Relaxed structures: F-43m GaSb(110) on Pm-3m BaSnO3(100)

2 cells of GaSb(110) on 3 of BaSnO3(100), with [1-10] along [010]; the film is strained by +1.2% and −4.6% in the plane and +0.5% along its normal. The learned potential PET-MAD placed the film on the substrate, for up to three pairs of terminations. DFT then relaxed up to 6 Å on each side of the interface, with the rest of the substrate held and the rest of the film rigid, and the same atoms of each slab alone.

The interface (15 Ba, 22 Ga, 45 O, 22 Sb and 15 Sn atoms), relaxed in r2SCAN+rVV10:
119
Lattice="4.1233 0 0 0 12.3698 0 0 0 56" pbc="T T F"
O 2.059 2.06 6.516
O 2.059 6.183 6.516
O 2.059 10.307 6.516
Ba 0.001 -0.001 6.64
Ba 0.001 4.122 6.64
Ba 0.001 8.245 6.64
O 0 2.06 8.576
Sn 2.061 2.059 8.555
O 2.062 4.122 8.576
O 0 6.183 8.576
Sn 2.061 6.183 8.555
O 2.062 8.245 8.576
O 0 10.306 8.576
Sn 2.061 10.306 8.555
O 2.062 12.368 8.576
O 2.061 2.062 10.626
O 2.061 6.185 10.626
O 2.061 10.309 10.626
Ba 4.121 4.12 10.654
Ba 4.121 8.244 10.654
Ba 4.121 12.367 10.654
O 2.062 0 12.689
O 0 2.062 12.689
Sn 2.062 2.062 12.689
O 2.062 4.123 12.689
O 0 6.185 12.689
Sn 2.062 6.185 12.689
O 2.062 8.246 12.689
O 0 10.308 12.689
Sn 2.062 10.308 12.689
Ba 0 0 14.75
O 2.062 2.062 14.75
Ba 0 4.123 14.75
O 2.062 6.185 14.75
Ba 0 8.246 14.75
O 2.062 10.308 14.75
O 2.062 0 16.812
O 0 2.062 16.812
Sn 2.062 2.062 16.812
O 2.062 4.123 16.812
O 0 6.185 16.812
Sn 2.062 6.185 16.812
O 2.062 8.246 16.812
O 0 10.308 16.812
Sn 2.062 10.308 16.812
Ba 0 0 18.874
O 2.062 2.062 18.874
Ba 0 4.123 18.874
O 2.062 6.185 18.874
Ba 0 8.246 18.874
O 2.062 10.308 18.874
O 2.067 0.017 20.918
O 0.011 2.05 20.939
Sn 2.072 2.081 20.941
O 2.057 4.118 20.912
O 4.11 6.19 20.931
O 2.052 8.233 20.941
O 0.003 10.308 20.911
Sn 2.064 10.31 20.913
Sn 2.049 6.158 20.95
Ba 0.018 0.067 22.927
Ba 4.09 8.159 22.915
O 2.087 10.408 22.949
O 2.108 2.131 23.025
O 2.019 6.04 23.035
Ba 0.008 4.138 23.097
O 2.013 8.35 24.616
O 0.059 2.045 24.797
O 4.03 6.277 24.92
O 2.067 12.228 24.926
Sn 2.073 10.282 24.961
Sn 2.097 1.881 25.098
Sn 1.98 6.328 25.145
O 0.016 10.207 25.608
O 1.706 4.324 25.686
Ga 0.922 3.854 27.361
Ga 0.08 9.46 27.395
Sb 2.151 7.885 27.595
Sb 2.883 2.241 27.755
Sb 0.362 11.195 29.456
Ga 2.445 0.425 29.61
Sb 0.4 5.159 29.649
Ga 2.447 6.702 29.887
Ga 0.432 9.844 31.747
Sb 2.424 1.942 31.786
Ga 0.364 3.548 31.766
Sb 2.493 8.277 31.914
Ga 2.454 0.488 33.972
Sb 0.392 5.08 33.972
Ga 2.454 6.673 33.972
Sb 0.392 11.264 33.972
Sb 2.454 1.987 36.143
Ga 0.393 3.58 36.143
Sb 2.454 8.172 36.143
Ga 0.393 9.765 36.143
Ga 2.454 0.488 38.314
Sb 0.392 5.08 38.314
Ga 2.454 6.673 38.314
Sb 0.392 11.264 38.314
Sb 2.454 1.987 40.485
Ga 0.393 3.58 40.485
Sb 2.454 8.172 40.485
Ga 0.393 9.765 40.485
Ga 2.454 0.488 42.656
Sb 0.392 5.08 42.656
Ga 2.454 6.673 42.656
Sb 0.392 11.264 42.656
Sb 2.455 1.964 44.847
Ga 0.394 3.566 44.807
Sb 2.455 8.149 44.847
Ga 0.394 9.751 44.807
Sb 0.391 5.094 46.954
Sb 0.391 11.279 46.954
Ga 2.456 0.524 47.101
Ga 2.456 6.709 47.101
Ga 0.388 3.11 48.637
Ga 0.388 9.295 48.637
Sb 2.45 1.776 49.455
Sb 2.45 7.961 49.455

The strained slab of F-43m GaSb(110) alone (22 Ga and 22 Sb atoms), relaxed in r2SCAN+rVV10:
44
Lattice="4.1233 0 0 0 12.3698 0 0 0 35.84" pbc="T T F"
Sb 2.471 1.752 6.775
Sb 2.47 7.937 6.774
Ga 0.409 3.09 7.585
Ga 0.408 9.275 7.584
Ga 2.473 0.503 9.135
Ga 2.473 6.688 9.135
Sb 0.411 5.078 9.272
Sb 0.411 11.263 9.271
Sb 2.473 1.945 11.379
Ga 0.411 3.545 11.43
Sb 2.472 8.13 11.379
Ga 0.411 9.73 11.43
Ga 2.473 0.468 13.578
Sb 0.41 5.06 13.578
Ga 2.473 6.653 13.578
Sb 0.41 11.245 13.578
Sb 2.472 1.967 15.749
Ga 0.411 3.56 15.749
Sb 2.472 8.152 15.749
Ga 0.411 9.745 15.749
Ga 2.473 0.468 17.92
Sb 0.41 5.06 17.92
Ga 2.473 6.653 17.92
Sb 0.41 11.245 17.92
Sb 2.472 1.967 20.091
Ga 0.411 3.56 20.091
Sb 2.472 8.152 20.091
Ga 0.411 9.745 20.091
Ga 2.473 0.468 22.263
Sb 0.41 5.06 22.262
Ga 2.473 6.653 22.263
Sb 0.41 11.245 22.262
Ga 0.412 3.546 24.413
Ga 0.412 9.731 24.413
Sb 2.474 1.944 24.453
Sb 2.474 8.129 24.453
Sb 0.409 5.074 26.56
Sb 0.409 11.259 26.56
Ga 2.474 0.504 26.707
Ga 2.474 6.689 26.707
Ga 0.406 3.09 28.243
Ga 0.406 9.275 28.243
Sb 2.468 1.757 29.061
Sb 2.468 7.941 29.061

The interface (15 Ba, 22 Ga, 45 O, 22 Sb and 15 Sn atoms), relaxed in r2SCAN+rVV10:
119
Lattice="4.1233 0 0 0 12.3698 0 0 0 57.6" pbc="T T F"
Sn 2.06 2.06 7.015
O 4.122 2.059 6.996
O 2.064 4.122 6.996
Sn 2.06 6.184 7.015
O 4.122 6.182 6.996
O 2.064 8.245 6.996
Sn 2.06 10.307 7.015
O 4.122 10.306 6.996
O 2.064 12.368 6.996
O 2.062 2.061 9.041
Ba 4.122 4.12 8.987
O 2.062 6.184 9.041
Ba 4.122 8.243 8.987
O 2.062 10.307 9.041
Ba 4.122 12.366 8.987
O 0.001 2.061 11.097
Sn 2.062 2.06 11.103
O 2.064 4.122 11.098
O 0.001 6.185 11.097
Sn 2.062 6.183 11.103
O 2.064 8.245 11.098
O 0.001 10.308 11.097
Sn 2.062 10.306 11.103
O 2.064 12.368 11.098
Ba 0 0 13.158
O 2.062 2.062 13.158
Ba 0 4.123 13.158
O 2.062 6.185 13.158
Ba 0 8.246 13.158
O 2.062 10.308 13.158
O 2.062 0 15.219
O 0 2.062 15.219
Sn 2.062 2.062 15.219
O 2.062 4.123 15.219
O 0 6.185 15.219
Sn 2.062 6.185 15.219
O 2.062 8.246 15.219
O 0 10.308 15.219
Sn 2.062 10.308 15.219
Ba 0 0 17.281
O 2.062 2.062 17.281
Ba 0 4.123 17.281
O 2.062 6.185 17.281
Ba 0 8.246 17.281
O 2.062 10.308 17.281
O 2.062 0 19.342
O 0 2.062 19.342
Sn 2.062 2.062 19.342
O 2.062 4.123 19.342
O 0 6.185 19.342
Sn 2.062 6.185 19.342
O 2.062 8.246 19.342
O 0 10.308 19.342
Sn 2.062 10.308 19.342
O 2.06 2.036 21.388
Ba 4.119 4.121 21.378
O 2.058 6.232 21.398
Ba 0 8.255 21.393
O 2.068 10.291 21.423
Ba 0.001 12.365 21.391
Sn 2.054 2.057 23.443
O 4.118 2.051 23.405
O 2.043 4.122 23.386
O 4.114 6.199 23.416
Sn 2.05 6.177 23.454
O 2.057 8.281 23.541
Sn 2.071 10.317 23.509
O 2.059 12.344 23.454
O 0.012 10.299 23.584
Ba 4.049 4.087 25.399
Ba 0.004 0.143 25.485
O 2.073 2.048 25.453
O 2.066 6.185 25.471
Ba 4.098 8.059 25.461
O 2.148 10.472 25.649
Sb 1.91 10.068 27.74
Sb 1.371 4.086 28.599
Ga 4.02 11.064 29.079
Ga 3.422 5.469 29.316
Sb 3.499 0.876 30.649
Ga 1.002 9.186 30.634
Ga 1.403 2.518 30.746
Sb 3.115 7.518 30.845
Sb 1.279 4.131 32.894
Ga 3.316 5.782 32.913
Sb 1.323 10.389 32.977
Ga 3.395 11.973 32.965
Sb 3.35 1.095 35.116
Ga 1.29 2.688 35.116
Sb 3.35 7.28 35.116
Ga 1.29 8.873 35.116
Sb 1.289 4.188 37.286
Ga 3.351 5.781 37.287
Sb 1.289 10.373 37.286
Ga 3.351 11.966 37.287
Sb 3.35 1.095 39.458
Ga 1.29 2.688 39.458
Sb 3.35 7.28 39.458
Ga 1.29 8.873 39.458
Sb 1.289 4.188 41.629
Ga 3.351 5.781 41.629
Sb 1.289 10.373 41.629
Ga 3.351 11.966 41.629
Sb 3.35 1.095 43.8
Ga 1.29 2.688 43.8
Sb 3.35 7.28 43.8
Ga 1.29 8.873 43.8
Sb 1.291 4.164 45.991
Ga 3.353 5.766 45.95
Sb 1.291 10.349 45.991
Ga 3.353 11.951 45.95
Sb 3.35 1.11 48.097
Sb 3.35 7.295 48.097
Ga 1.291 2.724 48.245
Ga 1.291 8.909 48.245
Ga 3.346 5.31 49.781
Ga 3.346 11.495 49.781
Sb 1.285 3.977 50.598
Sb 1.285 10.162 50.598
